Relaxed structures: amorphous SiO2/HfO2 with an oxide layer of 75% W and 25% Mg

Each slab has the added oxide between SiO2 below and HfO2 above. Learned potentials melted, quenched and relaxed it. DFT then relaxed only its middle, for up to 12 steps.

A slab (Hf24Mg2O116Si24W6), relaxed in r2SCAN:
172
Lattice="10.5 0 0 0 10.5 0 0 0 30" pbc="T T F"
O 3.967 4.629 5.08
O 3.258 1.998 5.315
O 1.226 3.705 5.371
O 4.621 7.228 5.412
Si 2.859 3.557 5.675
O 6.643 5.344 5.742
Si 5.016 5.669 5.827
O 9.648 1.973 6.143
O 9.304 4.615 6.123
O 6.356 9.007 6.077
O 3.869 9.921 6.131
O 8.404 7.239 6.181
Si 4.815 8.59 6.346
O 8.76 9.915 6.304
Si 10.417 3.417 6.353
Si 8.084 5.656 6.507
Si 3.644 0.997 6.561
Si 7.81 8.662 6.709
Si 8.967 0.831 7.092
O 5.014 1.647 7.15
O 2.965 3.715 7.286
O 4.716 5.544 7.404
O 7.546 1.38 7.65
O 2.458 1.23 7.704
O 0.539 3.223 7.872
O 4.599 8.04 7.876
O 8.011 5.58 8.136
O 2.336 6.853 8.06
Si 2.073 2.758 8.238
Si 6.07 1.26 8.297
Si 3.93 6.607 8.302
O 7.625 8.585 8.342
O 9.85 0.458 8.386
O 5.637 10.237 8.666
O 10.43 6.488 8.86
O 0.984 8.976 8.951
Si 1.242 7.332 9.141
Si 0.455 10.377 9.31
Si 9.021 5.807 9.409
Si 6.671 9.272 9.491
O 5.981 2.161 9.62
O 2.52 2.946 9.746
O 4.085 6.143 9.824
O 9.33 4.334 9.998
O 6.239 7.948 10.295
O 0.979 0.554 10.595
O 1.773 7.097 10.626
O 7.282 10.279 10.585
O 8.427 6.651 10.652
Si 3.113 6.308 11.122
Si 6.067 2.369 11.244
Si 3.006 3.278 11.282
O 9.743 2.205 11.422
Si 8.917 3.617 11.395
O 7.311 3.413 11.458
Si 7.306 7.485 11.484
O 4.554 2.936 11.56
O 2.724 4.824 11.611
Si 0.617 1.529 11.918
O 1.932 2.422 12.155
O 3.768 7.205 12.223
O 6.358 1.177 12.292
O 7.888 8.772 12.301
Si 6.792 10.07 12.341
O 6.334 6.729 12.534
O 5.366 9.258 12.475
O 9.508 4.482 12.609
Si 5.089 7.725 12.985
O 0.411 0.533 13.149
O 9.97 7.441 13.218
Si 9.894 4.284 14.174
O 7.127 10.269 14.175
O 1.997 7.6 14.322
O 10.199 2.726 14.52
O 4.799 7.673 14.532
O 0.52 5.381 14.592
W 0.288 7.287 14.685
W 0.159 0.594 15.045
O 8.569 4.622 15.049
O 0.116 9.312 15.142
O 3.385 5.676 15.406
O 3.632 2.63 15.496
O 3.248 9.666 15.451
W 3.399 7.971 15.84
Mg 8.562 2.792 15.913
W 7.01 0.105 15.96
O 9.155 0.889 15.964
O 1.462 1.071 16.074
O 6.896 1.874 16.063
O 9.491 6.965 16.115
O 6.676 6.058 16.232
W 3.423 4.179 16.328
Mg 3.422 0.81 16.583
O 5.351 10.348 16.66
W 8.25 5.742 16.761
O 8.022 9.378 16.875
O 1.933 7.907 17.018
O 4.625 7.917 17.118
O 1.866 4.082 17.218
O 8.675 3.98 17.405
O 4.801 4.318 17.452
O 3.175 10.399 18.41
O 8.085 6.075 18.558
Hf 5.146 9.367 18.604
O 6.944 0.248 18.675
O 10.424 10.308 18.75
O 3.359 2.404 18.887
O 10.27 7.858 18.948
Hf 8.599 9.274 18.939
O 10.321 2.479 19.032
Hf 1.589 8.92 18.957
O 6.759 8.205 19.087
Hf 1.575 3.57 19.203
O 6.832 3.021 19.276
O 3.493 8.115 19.291
Hf 4.912 3.728 19.42
Hf 8.77 3.877 19.477
O 0.165 4.961 19.521
O 3.011 4.844 19.854
O 5.404 5.48 20.132
Hf 3.313 0.983 20.41
Hf 10.383 1.012 20.447
Hf 6.867 1.253 20.42
O 5.071 10.499 20.364
Hf 10.191 6.61 20.518
Hf 6.948 6.728 20.483
O 8.583 0.01 20.569
Hf 3.594 6.643 20.571
O 1.658 10.303 20.597
O 1.641 2.413 20.93
O 8.488 5.303 20.871
O 1.592 7.452 20.85
O 8.627 7.902 20.945
O 5.004 2.454 20.997
O 8.669 2.465 20.986
O 5.221 7.733 21.123
O 3.381 1.303 22.644
O 6.877 1.305 22.642
O 10.376 1.303 22.639
O 3.38 6.553 22.642
O 6.873 6.554 22.644
O 10.379 6.552 22.64
O 3.381 3.83 22.835
O 6.875 3.831 22.837
O 10.38 3.828 22.835
O 3.381 9.08 22.836
O 6.876 9.082 22.834
O 10.378 9.08 22.835
Hf 1.63 2.714 23.123
Hf 5.128 2.713 23.127
Hf 8.627 2.715 23.124
Hf 1.629 7.966 23.121
Hf 5.129 7.963 23.125
Hf 8.627 7.965 23.124
Hf 3.381 0.049 24.227
Hf 6.879 0.051 24.226
Hf 10.379 0.053 24.224
Hf 3.38 5.3 24.226
Hf 6.877 5.299 24.228
Hf 10.38 5.3 24.223
O 1.625 1.346 24.596
O 5.132 1.344 24.602
O 8.631 1.344 24.599
O 1.632 4.152 24.65
O 1.626 6.594 24.593
O 5.128 6.593 24.6
O 8.63 6.591 24.594
O 1.631 9.404 24.648
O 8.628 9.402 24.65
O 5.127 4.15 24.657
O 8.628 4.15 24.65
O 5.129 9.401 24.653

A slab (Hf24Mg2O116Si24W6), relaxed in r2SCAN:
172
Lattice="10.5 0 0 0 10.5 0 0 0 30" pbc="T T F"
O 2.502 4.258 5.028
O 5.231 5.897 5.25
O 10.445 3.09 5.446
Si 3.899 4.96 5.677
O 7.493 2.953 5.872
O 7.966 6.501 5.907
Si 1.437 3.488 6.041
O 4.702 3.563 6.005
Si 9.06 3.06 6.387
Si 6.396 6.218 6.394
O 0.376 6.528 6.42
O 2.119 2.193 6.705
O 3.147 6.063 6.65
Si 6.14 3.351 6.754
Si 9.309 6.097 6.79
O 9.16 4.525 7.031
O 5.918 7.503 7.25
O 6.425 4.864 7.331
Si 1.668 5.991 7.34
O 9.197 1.808 7.42
O 1.319 4.409 7.401
O 5.834 2.175 7.824
O 5.696 10.062 7.988
O 3.481 0.656 8.07
O 9.209 6.753 8.238
Si 2.323 1.757 8.258
Si 6.169 8.598 8.409
Si 5.029 0.92 8.488
O 7.749 8.847 8.601
O 0.892 1.212 8.779
O 1.892 6.64 8.82
Si 9.854 1.72 8.903
O 3 2.889 9.197
Si 8.864 7.897 9.244
O 10.24 8.643 9.642
O 5.415 8.204 9.782
O 9.365 0.515 9.896
O 9.529 2.996 9.871
O 5.057 1.4 10.037
Si 4.117 2.694 10.368
Si 1.646 6.421 10.436
O 4.899 4.112 10.604
O 8.134 7.301 10.553
Si 10.173 9.877 10.711
O 2.652 5.288 10.977
O 0.16 6.089 11.016
O 2.051 7.744 11.219
O 1.199 10.142 11.27
Si 5.159 8.187 11.378
Si 9.241 2.997 11.515
Si 4.146 5.182 11.607
O 3.339 2.313 11.713
O 3.964 9.258 11.749
O 4.802 6.648 11.759
O 8.838 4.531 11.946
Si 8.097 8.136 11.95
Si 2.33 9.131 11.934
O 9.13 9.391 11.882
O 8.188 2.03 12.161
O 0.271 2.776 12.165
O 6.544 8.571 12.19
Si 9.703 5.821 12.303
O 8.778 7.022 12.918
O 4.105 4.459 13.062
Si 3.867 2.821 13.176
Mg 6.994 1.502 13.546
O 2.035 9.127 13.541
O 5.151 2.03 13.617
Si 0.877 2.355 13.578
O 0.123 5.518 13.672
O 0.739 0.77 13.877
O 2.41 2.689 13.953
O 7.951 0.017 14.554
O 10.442 3.096 14.762
W 1.896 10.318 15.041
O 3.57 0.039 15.176
W 10.39 4.838 15.376
O 1.871 4.881 15.543
O 8.688 5.22 15.56
O 6.879 1.953 15.835
O 4.204 3.285 15.835
O 5.221 8.269 16.025
O 8.472 8.201 16.089
O 1.151 8.984 16.184
W 8.132 9.924 16.21
O 1.548 1.202 16.289
Si 3.238 4.537 16.298
O 4.184 5.807 16.503
O 0.101 6.563 16.583
W 5.599 2.533 16.836
Mg 8.295 6.534 17.008
O 9.473 0.09 17.214
O 10.284 4.026 17.252
O 6.701 10.05 17.259
W 4.904 7.336 17.402
W 1.136 7.705 17.531
Hf 1.092 2.593 17.599
O 6.311 3.954 17.568
O 2.888 7.692 17.587
O 2.688 3.922 17.716
O 6.47 6.512 17.737
O 5.208 1.399 18.184
O 4.979 8.657 18.874
O 0.55 8.758 18.905
O 0.687 1.246 18.991
O 1.189 6.295 19.012
O 8.694 6.453 18.954
O 8.035 1.079 19.24
O 4.415 6.206 19.239
Hf 6.386 10.239 19.342
O 8.104 3.924 19.438
O 8.06 9.046 19.357
O 1.076 3.694 19.509
O 4.555 3.753 19.522
Hf 6.252 4.92 19.5
Hf 9.673 10.408 19.457
Hf 9.877 4.954 19.625
Hf 2.839 4.913 19.709
O 2.849 1.237 20.695
O 6.473 6.503 20.744
Hf 8.235 7.569 20.704
O 6.141 1.188 20.802
Hf 8.033 2.399 20.81
Hf 1.156 7.674 20.846
Hf 4.543 7.706 20.77
Hf 1.095 2.174 20.883
Hf 4.478 2.289 20.893
O 9.784 1.153 21.086
O 2.753 6.384 21.091
O 9.973 6.392 21.081
O 2.831 8.871 21.189
O 6.164 9.033 21.181
O 9.916 8.987 21.188
O 2.782 3.701 21.343
O 6.358 3.738 21.274
O 9.786 3.691 21.285
O 1.065 2.564 22.918
O 4.563 2.564 22.919
O 8.065 2.567 22.917
O 1.067 7.814 22.92
O 4.564 7.814 22.921
O 8.068 7.815 22.92
O 1.071 5.091 23.115
O 4.57 5.091 23.114
O 8.07 5.093 23.112
O 1.069 10.34 23.114
O 4.569 10.34 23.114
O 8.069 10.341 23.112
Hf 2.819 3.976 23.404
Hf 6.32 3.977 23.402
Hf 9.82 3.978 23.402
Hf 2.818 9.226 23.406
Hf 6.319 9.228 23.404
Hf 9.819 9.227 23.404
Hf 1.069 1.313 24.502
Hf 4.57 1.313 24.503
Hf 8.07 1.314 24.501
Hf 1.071 6.562 24.505
Hf 4.571 6.561 24.505
Hf 8.071 6.562 24.504
O 2.82 0.165 24.928
O 6.321 0.166 24.927
O 9.819 0.165 24.928
O 2.816 2.606 24.877
O 6.317 2.607 24.873
O 9.817 2.607 24.874
O 2.822 5.414 24.929
O 6.322 5.416 24.928
O 9.821 5.416 24.928
O 2.816 7.856 24.88
O 6.317 7.857 24.876
O 9.819 7.857 24.878

A slab (Hf24Mg2O116Si24W6), relaxed in r2SCAN:
172
Lattice="10.5 0 0 0 10.5 0 0 0 30" pbc="T T F"
O 4.016 4.548 5.268
O 9.2 5.596 5.34
O 5.059 8.904 5.348
O 1.372 5.433 5.387
O 3.246 7.139 5.447
O 6.581 5.103 5.474
O 7.426 7.683 5.513
O 5.934 2.507 5.631
O 7.062 10.428 5.586
O 8.515 2.015 5.735
O 2.529 9.743 5.726
O 0.161 3.307 5.908
Si 5.436 4.038 5.939
Si 2.9 5.617 5.855
Si 7.759 6.128 5.922
O 0.315 0.647 6.037
Si 3.629 8.592 6.019
Si 6.535 8.962 6.015
Si 0.003 4.905 6.061
Si 7.073 1.446 6.165
Si 9.963 1.967 6.438
Si 1.467 10.311 6.811
O 2.956 5.472 7.48
O 7.894 6.068 7.533
O 0.84 8.974 7.529
O 5.168 4.098 7.554
O 10.377 5.223 7.66
O 3.792 8.636 7.655
O 6.391 8.9 7.654
O 7.075 1.338 7.784
O 2.117 0.875 7.884
O 5.305 6.587 8.014
O 9.82 1.981 8.057
Si 4.356 5.309 8.279
O 4.625 1.343 8.363
Si 5.158 8.145 8.396
Si 9.157 5.873 8.513
Si 0.028 8.689 8.905
Si 6.102 1.601 9.034
O 9.658 7.344 8.986
Si 3.186 1.196 9.065
O 9.623 10.014 9.103
Si 9.793 1.094 9.395
O 6.499 3.043 9.685
O 8.625 4.867 9.676
O 4.033 5.264 9.846
O 5.014 8.29 9.987
O 3.157 2.487 10.063
O 1.105 8.601 10.112
O 3.063 10.432 10.088
O 6.121 0.483 10.212
O 0.621 1.387 10.313
O 8.578 1.473 10.356
Si 7.428 4.131 10.503
O 6.374 5.226 11.003
Si 2.099 9.504 10.956
Si 4.793 5.29 11.286
Si 4.654 8.232 11.57
Si 3.505 2.581 11.667
Si 5.856 0.461 11.813
O 8.036 3.438 11.842
Si 0.81 1.38 11.947
Si 8.425 1.88 11.926
O 3.071 8.603 11.882
O 4.601 1.457 12.111
O 4.112 4.033 12.06
O 4.676 6.703 12.082
O 1.269 10.281 12.178
O 5.516 9.426 12.256
O 2.086 2.246 12.4
O 7.217 0.99 12.546
O 9.877 1.652 12.625
O 0.425 4.478 12.621
O 7.926 7.249 13.174
O 0.986 7.111 13.382
Mg 1.675 8.878 13.715
W 0.489 5.513 13.981
O 6.416 5.332 14.628
O 9.325 5.624 14.643
W 7.574 6.753 14.813
O 3.082 8.419 14.962
O 1.783 4.785 15.136
O 0.533 9.453 15.19
O 9.953 1.51 15.298
O 6.389 8.051 15.335
O 2.022 2.212 15.716
O 4.428 3.694 15.936
O 8.941 8.023 15.855
O 7.766 2.951 15.967
O 7.615 0.196 16.182
W 2.676 3.627 16.385
Hf 6.364 4.268 16.421
O 4.767 0.438 16.521
W 8.784 1.543 16.507
O 1.012 7.036 16.503
O 7.748 5.776 16.627
W 2.826 7.768 16.574
O 3.767 6.199 16.66
W 10.354 8.786 16.669
Hf 6.046 9.505 16.757
O 4.262 8.534 17.48
O 1.686 9.071 17.607
O 9.769 10.321 17.564
O 1.872 4.554 17.869
O 9.479 2.261 18.129
O 3.077 2.547 18.052
O 6.021 2.759 18.15
O 6.533 7.819 18.244
O 6.087 5.258 18.279
O 9.732 7.598 18.326
Hf 4.592 1.192 18.36
O 9.65 5.04 18.372
Hf 8.021 6.242 18.586
Hf 4.645 6.673 18.625
O 6.165 10.374 18.636
Hf 0.807 6.177 18.708
O 2.656 7.104 18.72
O 3.559 10.426 19.486
Hf 9.746 0.743 19.603
Hf 2.551 3.544 19.795
Hf 5.922 3.796 19.849
O 4.142 4.901 19.764
Hf 2.377 8.953 19.808
Hf 9.604 3.698 19.907
O 7.8 4.707 20.021
Hf 6.582 8.962 19.98
O 0.668 9.934 20.008
O 8.356 9.903 20.008
Mg 9.723 8.447 20.122
O 0.938 4.749 20.191
O 0.747 2.203 20.255
O 4.448 2.362 20.322
O 4.679 7.769 20.29
O 8.307 2.108 20.388
O 0.872 7.374 20.393
O 7.922 7.389 20.365
O 2.708 3.428 22
O 6.21 3.429 21.999
O 9.708 3.428 21.998
O 2.707 8.68 22.012
O 6.21 8.679 22.009
O 9.706 8.679 22.014
O 2.708 0.899 22.199
O 6.206 0.9 22.2
O 9.707 0.9 22.2
O 2.708 6.154 22.204
O 6.207 6.152 22.203
O 9.708 6.152 22.204
Hf 0.958 2.014 22.481
Hf 4.457 2.013 22.483
Hf 7.956 2.014 22.481
Hf 0.958 7.267 22.496
Hf 4.458 7.265 22.494
Hf 7.958 7.266 22.495
Hf 2.707 4.675 23.586
Hf 6.207 4.675 23.586
Hf 9.707 4.674 23.586
Hf 2.707 9.93 23.594
Hf 6.207 9.928 23.593
Hf 9.706 9.932 23.595
O 0.958 0.576 24.011
O 4.456 0.573 24.014
O 7.955 0.575 24.012
O 0.957 3.379 23.956
O 4.459 3.379 23.956
O 7.96 3.38 23.956
O 0.958 5.82 24.015
O 4.456 5.819 24.016
O 7.955 5.82 24.014
O 0.958 8.634 23.971
O 4.462 8.631 23.968
O 7.955 8.633 23.97

A slab (Hf24Mg2O116Si24W6), relaxed in r2SCAN:
172
Lattice="10.5 0 0 0 10.5 0 0 0 30" pbc="T T F"
O 6.726 3.791 5.095
O 4.233 2.712 5.165
O 1.91 1.123 5.554
O 9.252 4.657 5.591
Si 5.255 3.833 5.78
O 4.84 5.424 5.759
O 0.233 6.815 5.908
O 0.331 9.541 5.93
Si 3.357 1.663 6.081
Si 7.985 3.82 6.123
O 4.16 0.255 6.309
O 8.288 2.269 6.442
O 8.543 8.26 6.384
Si 10.364 5.351 6.547
Si 10.164 8.204 6.543
Si 1.011 0.326 6.656
O 1.026 4.237 6.689
O 6.202 9.382 6.783
O 4.175 7.852 6.915
Si 4.406 6.244 7.125
Si 4.647 9.438 7.162
O 10.489 1.35 7.361
O 2.946 2.609 7.362
O 5.408 3.419 7.377
Si 7.622 9.087 7.437
O 7.623 4.59 7.513
O 3.037 5.492 7.515
Si 8.918 1.454 7.68
Si 2.288 4.052 7.691
O 8.337 10.475 7.773
O 1.908 10.267 7.88
O 9.9 5.67 8.079
O 10.433 8.205 8.157
O 5.475 5.844 8.333
Si 6.268 4.406 8.366
O 4.267 9.809 8.703
O 7.386 8.302 8.822
O 0.989 10.151 8.993
O 8.599 2.178 9.077
Si 10.288 6.881 9.085
O 1.968 4.11 9.305
O 6.693 3.792 9.831
O 1.189 6.58 9.826
O 9.067 7.039 10.205
Si 2.174 5.384 10.321
Si 7.603 7.763 10.31
Si 4.123 9.777 10.305
Si 7.834 2.724 10.355
O 3.753 5.757 10.355
Si 1.357 0.283 10.461
O 2.935 0.31 10.655
O 0.635 1.721 10.665
O 6.273 6.905 10.694
O 3.912 8.255 10.781
O 7.214 1.439 11.082
Si 4.683 6.865 11.126
O 5.349 10.329 11.157
O 7.614 9.081 11.333
O 9.011 3.217 11.389
O 0.663 9.745 11.481
Si 6.82 0.012 11.717
Si 10.236 2.257 11.907
O 1.718 5.097 11.857
O 4.548 6.505 12.682
O 9.687 0.978 12.756
O 0.713 2.982 12.944
Si 10.464 10.02 12.926
Si 1.535 4.324 13.246
O 7.1 0.082 13.302
O 7.737 6.771 13.285
O 9.418 8.917 13.296
O 3.547 1.129 13.561
W 7.591 8.419 13.702
O 2.966 3.938 13.912
O 5.697 8.423 14.014
O 1.107 10.07 14.073
Mg 7.439 1.709 14.389
O 5.727 2.613 14.436
O 0.574 5.068 14.36
W 4.311 7.267 14.419
W 3.957 2.454 14.547
O 2.857 8.201 14.688
O 8.68 3.222 14.771
W 9.647 4.534 15.467
O 7.979 8.618 15.498
O 4.651 5.964 15.649
W 1.443 9.406 15.817
O 8.64 5.91 15.891
O 3.447 2.017 16.185
O 0.67 7.949 16.374
O 0.364 0.109 16.574
O 2.931 9.842 16.748
O 2.472 4.8 16.864
O 10.222 3.961 17.001
Hf 8.252 7.617 17.185
O 5.693 0.967 17.323
W 3.973 5.416 17.404
O 5.261 4.084 17.526
O 8.494 0.931 17.654
O 6.448 7.687 17.679
Hf 3.744 0.822 17.949
O 3.861 7.12 18.012
Si 6.997 0.844 18.255
O 9.232 8.912 18.392
O 1.838 1.307 18.505
Hf 10.338 0.5 18.561
O 8.924 6.263 18.717
Mg 10.202 4.447 18.998
O 6.753 9.926 19.095
O 6.982 2.259 19.2
O 1.03 5.948 19.238
Hf 5.309 8.026 19.281
O 1.072 9.331 19.254
O 4.023 9.776 19.323
O 3.662 4.86 19.386
Hf 5.442 3.749 19.527
O 6.105 5.793 19.495
Hf 10.429 7.625 19.502
O 3.96 2.241 19.594
O 10.42 2.437 19.584
Hf 1.981 2.321 20.306
O 9.282 0.428 20.383
O 8.945 4.287 20.523
Hf 2.464 5.912 20.637
Hf 7.778 5.936 20.57
O 3.754 7.539 20.602
Hf 2.543 9.272 20.639
Hf 7.9 9.512 20.739
Hf 8.355 2.324 20.769
O 9.056 7.681 20.915
O 6.527 7.869 20.989
O 1.676 0.599 21.188
O 6.565 3.989 21.197
O 1.577 4.125 21.157
O 1.302 7.645 21.168
O 6.932 0.72 21.311
O 2.624 2.405 22.811
O 7.874 2.408 22.81
O 2.622 5.895 22.812
O 7.873 5.898 22.812
O 2.62 9.396 22.808
O 7.87 9.401 22.807
O 0.095 2.399 23.005
O 5.346 2.398 23.011
O 0.094 5.898 23.008
O 5.344 5.896 23.011
O 0.093 9.399 22.999
O 5.341 9.394 23.005
Hf 1.208 0.649 23.291
Hf 6.455 0.646 23.292
Hf 1.21 4.149 23.295
Hf 6.461 4.148 23.298
Hf 1.207 7.648 23.291
Hf 6.456 7.645 23.294
Hf 3.872 2.395 24.398
Hf 9.122 2.397 24.395
Hf 3.87 5.893 24.4
Hf 9.122 5.898 24.397
Hf 3.869 9.392 24.395
Hf 9.121 9.398 24.39
O 2.574 0.649 24.764
O 5.014 0.64 24.818
O 10.266 0.646 24.815
O 7.825 0.651 24.764
O 2.577 4.148 24.773
O 5.02 4.144 24.824
O 10.269 4.146 24.818
O 7.828 4.151 24.774
O 2.573 7.645 24.767
O 5.015 7.645 24.822
O 7.825 7.652 24.765
O 10.266 7.651 24.816

A slab (Hf24Mg2O116Si24W6), relaxed in r2SCAN:
172
Lattice="10.5 0 0 0 10.5 0 0 0 31" pbc="T T F"
O 2.177 1.953 5.37
O 4.917 3.121 5.632
O 10.025 1.533 5.788
O 7.594 2.522 5.884
O 1.139 9.95 5.89
O 7.888 10.375 6.017
Si 1.027 1.058 6.148
Si 3.613 2.255 6.143
O 4.228 0.771 6.317
Si 8.544 1.323 6.433
O 7.317 7.693 6.414
Si 6.32 3.353 6.469
O 6.665 4.953 6.476
O 0.892 7.412 6.628
O 9.104 5.886 6.749
O 3.289 8.769 6.768
Si 1.653 8.799 6.937
O 0.946 4.78 6.971
Si 7.343 9.203 7.017
Si 7.544 6.204 7.056
Si 0.102 6.146 7.278
Si 4.272 9.977 7.286
O 3.107 3.1 7.443
O 5.803 9.532 7.409
O 1.308 1.248 7.753
O 6.145 2.661 7.947
Si 2.081 4.221 7.978
O 8.712 1.345 8.077
O 3.034 5.487 8.334
O 8.376 9.32 8.297
O 1.35 9.315 8.478
O 7.179 6.339 8.635
O 3.615 0.023 8.671
Si 2.012 0.276 8.865
O 10.498 6.438 8.858
Si 8.544 0.18 9.201
O 1.46 3.616 9.34
Si 5.894 3.228 9.494
O 4.782 4.375 9.676
Si 3.736 5.593 9.754
O 4.153 7.15 9.816
O 7.25 0.335 10.101
O 7.157 4.159 10.05
Si 7.279 5.823 10.164
O 9.719 0.171 10.317
O 1.972 0.785 10.379
O 5.375 1.911 10.35
Si 10.227 6.364 10.448
O 8.663 6.43 10.695
O 5.25 9.401 10.713
Si 5.861 0.418 10.879
Si 1.534 4.133 10.874
O 2.76 5.204 10.992
Si 5.029 7.809 11.009
O 0.199 4.98 11.124
O 6.252 6.72 11.075
O 0.431 7.58 11.308
Si 9.665 0.173 11.948
Si 1.939 1.294 11.928
O 1.632 2.9 11.882
O 8.136 4.572 12.433
O 4.207 7.663 12.374
O 0.616 0.532 12.532
O 6.061 0.565 12.485
O 8.594 1.24 12.559
O 9.314 9.203 12.563
O 3.136 0.998 12.912
W 0.174 7.919 13.159
Si 7.227 1.14 13.422
O 9.972 6.441 13.539
O 1.958 7.827 13.635
Si 3.511 7.223 13.743
O 6.771 2.619 13.973
W 7.493 4.35 13.979
O 3.412 5.603 13.959
O 6.418 5.707 14.354
O 7.419 0.2 14.723
Mg 3.474 1.452 14.705
O 10.159 8.699 14.896
O 4.359 7.835 14.959
O 8.845 4.435 15.149
O 7.462 8.029 15.102
O 3.552 3.264 15.426
Si 3.494 4.867 15.424
W 8.556 9.39 15.483
O 9.763 0.694 15.74
Hf 5.855 7.022 16.033
O 2.118 5.401 16.188
O 4.726 0.797 16.336
O 4.745 5.416 16.284
O 1.971 1.421 16.374
O 1.658 8.182 16.731
W 0.274 1.465 16.954
O 10.271 3.151 17.155
Hf 8.7 4.611 17.19
O 8.484 9.36 17.182
Mg 3.543 2.376 17.273
O 5.478 8.757 17.283
O 7.325 6.164 17.369
O 7.277 3.328 17.463
W 1.693 6.672 17.507
O 10.444 5.869 17.668
W 5.149 10.416 17.86
O 3.371 6.487 18.205
O 6.574 0.86 18.473
O 0.105 0.743 18.565
O 3.606 0.674 18.579
O 4.403 3.425 18.613
Hf 6.472 2.978 19.238
O 8.708 4.655 19.305
O 1.219 7.202 19.386
Hf 7.203 6.181 19.475
O 5.408 7.065 19.528
O 1.852 4.629 19.599
Hf 3.858 5.123 19.596
O 8.877 7.265 19.738
Hf 0.06 5.487 19.758
O 5.221 9.782 19.904
O 5.936 4.661 20.086
O 1.847 9.726 20.11
O 8.802 10.083 20.416
O 7.975 2.187 20.473
Hf 0.224 0.278 20.627
Hf 3.472 0.375 20.675
Hf 6.974 0.378 20.69
O 5.284 1.807 20.789
O 1.79 1.684 20.891
Hf 1.793 7.938 21.232
Hf 5.24 7.955 21.28
O 3.515 6.338 21.362
Hf 8.75 8.21 21.444
O 0.125 6.356 21.539
O 7.09 6.523 21.532
O 0.13 8.995 21.746
O 3.544 9.006 21.692
O 6.895 9.072 21.716
O 10.487 3.707 22.233
O 3.511 3.72 22.27
O 10.344 1.165 22.529
O 6.993 3.704 22.454
O 7.055 1.147 22.617
O 3.566 1.178 22.612
Hf 1.757 2.7 22.719
Hf 5.249 2.704 22.789
Hf 8.717 2.715 22.765
O 1.75 7.143 23.21
O 5.252 7.142 23.204
O 8.764 7.139 23.208
Hf 0.022 5.605 23.408
Hf 3.522 5.609 23.407
Hf 7.027 5.606 23.406
O 1.771 4.62 23.905
O 5.272 4.623 23.903
O 8.771 4.616 23.914
O 1.755 9.713 23.886
O 5.261 9.715 23.874
O 8.755 9.71 23.889
Hf 0.001 0.312 24.433
Hf 3.502 0.315 24.423
Hf 7.003 0.314 24.435
O 1.761 1.65 24.588
O 5.259 1.65 24.591
O 8.762 1.646 24.607
Hf 1.758 8.046 25.015
Hf 8.761 8.042 25.016
Hf 5.259 8.05 25.01
O 3.511 6.795 25.147
O 7.012 6.797 25.144
O 0.012 6.791 25.153
O 0.007 9.232 25.735
O 3.514 9.236 25.726
O 7.001 9.235 25.735
